Relaxed structures: In0.9375Al0.0625As0.875Sb0.125/In0.5Al0.5As0.5625Sb0.4375 on GaSb(001)

Each layer is strained to the substrate's lattice, and an alloy is one quasirandom cell.

A superlattice of the two layers (Al11As35In37Sb13), relaxed in r2SCAN:
96
Lattice="8.6394 0 0 0 8.6394 0 0 0 36.4387" pbc="T T T"
In 4.326 0.049 0.825
In 4.311 4.267 0.841
In 0.02 4.346 0.897
In 8.636 8.622 0.899
As 6.462 8.633 2.344
As 2.179 0.009 2.365
As 2.189 4.317 2.415
As 6.46 4.332 2.382
In 2.171 2.14 3.909
In 6.471 2.132 3.855
In 2.202 6.504 3.905
In 6.435 6.513 3.882
As 8.623 6.503 5.345
As 4.343 2.036 5.411
As 8.619 2.142 5.366
As 4.333 6.597 5.474
In 4.395 4.289 6.792
In 8.543 4.329 6.818
Al 4.331 0.026 6.873
In 8.636 8.635 6.9
As 2.282 0.034 8.293
As 6.364 0.021 8.3
Sb 2.164 4.305 8.403
As 6.454 4.295 8.395
In 6.376 6.503 9.824
In 6.456 2.13 9.914
In 2.282 6.608 9.912
In 2.177 2.049 10
As 4.339 2.136 11.493
As 8.616 2.125 11.457
As 4.352 6.491 11.496
Sb 8.624 6.501 11.453
In 4.321 4.309 12.991
In 4.337 8.636 13.018
In 8.618 0.083 13.089
In 8.637 4.224 13.056
As 2.174 0.009 14.533
As 2.184 4.298 14.546
As 6.459 0.017 14.556
As 6.454 4.291 14.556
In 2.162 6.482 16.043
In 6.472 6.49 16.03
In 2.201 2.144 16.068
In 6.43 2.137 16.087
As 0 2.14 17.521
As 8.626 6.467 17.537
As 4.309 2.058 17.645
As 4.327 6.577 17.568
In 4.365 4.341 18.996
In 8.571 4.289 19.023
In 0.01 8.634 19.047
Al 4.317 8.613 18.995
As 6.351 0.004 20.395
As 2.295 8.573 20.452
As 6.454 4.295 20.569
Sb 2.162 4.38 20.67
In 6.364 2.087 22.027
In 6.43 6.53 21.97
Al 2.208 6.661 21.992
In 2.268 1.992 22.118
Sb 0.087 6.667 23.549
Sb 8.613 2.02 23.676
As 4.339 2.082 23.736
Sb 4.226 6.519 23.673
Al 4.282 4.198 25.008
In 0.053 4.381 25.121
Al 4.308 0.081 25.198
Al 0.011 8.618 25.324
As 6.438 8.575 26.514
As 2.201 0.04 26.617
Sb 6.351 4.399 26.623
Sb 2.305 4.286 26.747
Al 2.313 6.637 28.04
Al 6.317 6.651 28.027
In 6.449 2.028 28.12
Al 2.198 2.008 28.155
Sb 8.626 6.53 29.361
As 0.1 2.075 29.469
As 4.324 6.674 29.495
As 4.223 1.997 29.59
In 4.346 4.354 30.844
In 8.593 4.233 30.941
Al 4.302 8.632 31.043
In 0.034 0.045 31.124
As 6.356 0.034 32.429
As 6.436 4.279 32.426
As 2.299 8.584 32.54
Sb 2.184 4.397 32.578
In 6.468 6.476 33.893
In 6.352 2.157 34.01
Al 2.188 6.613 34.004
In 2.292 2.07 34.121
Sb 8.613 2.149 35.643
Sb 0.067 6.502 35.556
Sb 4.267 6.479 35.59
As 4.354 2.157 35.718
